Crystal record: KAuH2 (R-3m)

KAuH2 was derived from NaAuH2 (R-3m; itself a constructed crystal) by replacing Na by K.

How was it computed?
Structure relaxed by HSE06 in the program VASP. Also run on that structure: RPA@r2SCAN (VASP). Relaxed separately: r2SCAN (VASP).

Computing times, on virtual CPUs of a shared Intel Xeon server
Method | k-points | One run
HSE06 (VASP) | 4×4×4 | not given
r2SCAN (VASP) | 9×9×9 | not given
r2SCAN+D3(BJ) (GPAW) | 9×9×9 | 2.6 min on 2 CPUs
TASK (VASP) | 9×9×9 | not given
DSH (VASP) | 5×5×5 | not given
RPA@r2SCAN (VASP) | n/a | not given
One run is the wall time to compute the 4-atom cell from scratch, at fixed geometry with those k-points, plus any analysis of its bands, orbitals and charges, which differs between methods. One run of DSH (VASP) leaves out the run for its permittivity. Semilocal runs correct the energies, forces and stresses of HSE06 (VASP) for a coarse k-mesh, and a single run's time leaves them out. The RPA's time for a cell covers about twenty starts of its program, on the primitive cell and several k-meshes, which count as one run.

The cell's proportions changed by 26% as it relaxed. The RPA's numerical error is about 5 meV per atom in a crystal with a clear gap and 15 in one without, or at times three times that, so it doesn't resolve smaller differences. The HSE06 k-mesh is coarse, which can put its gap about 0.05 eV off.

Where are the atoms?
The crystal is trigonal (R-3m). Its primitive cell in POSCAR format:
KAuH2
1.0
4.525 0 0
-2.2625 -3.9188 0
0 2.6125 -5.1193
H K Au
2 1 1
Direct
0.6069 0.2139 0.8208
0.3931 0.7861 0.1792
0 0 0
0.5 0 0.5

K has 6 H at 2.77 Å.

What does the calculation predict?
Property | Method and value
Band gap (eV) | HSE06 gives 4.11, r2SCAN gives 3.41
Formation energy (eV/atom) | HSE06 gives −0.254, r2SCAN gives −0.279, RPA@r2SCAN gives −0.201
Volume per atom (Å³) | HSE06 gives 22.69, r2SCAN gives 21.46
Harmonic-mean electron mass (m_e) | r2SCAN gives 0.536
Harmonic-mean hole mass (m_e) | r2SCAN gives 0.83

In HSE06 the gap is indirect; the conduction edge is mainly Au p. Local-orbital LDA in the program SIESTA disagrees on the volume per atom, giving 18.07 Å³. The hybrid DSH in the program VASP disagrees on the band gap, giving 5.51 eV.

What is known of its stability?
At 0 K, PBEsol in the program Quantum ESPRESSO finds no imaginary vibration at the zone centre, though local-orbital LDA in the program SIESTA finds almost no stiffness against one strain.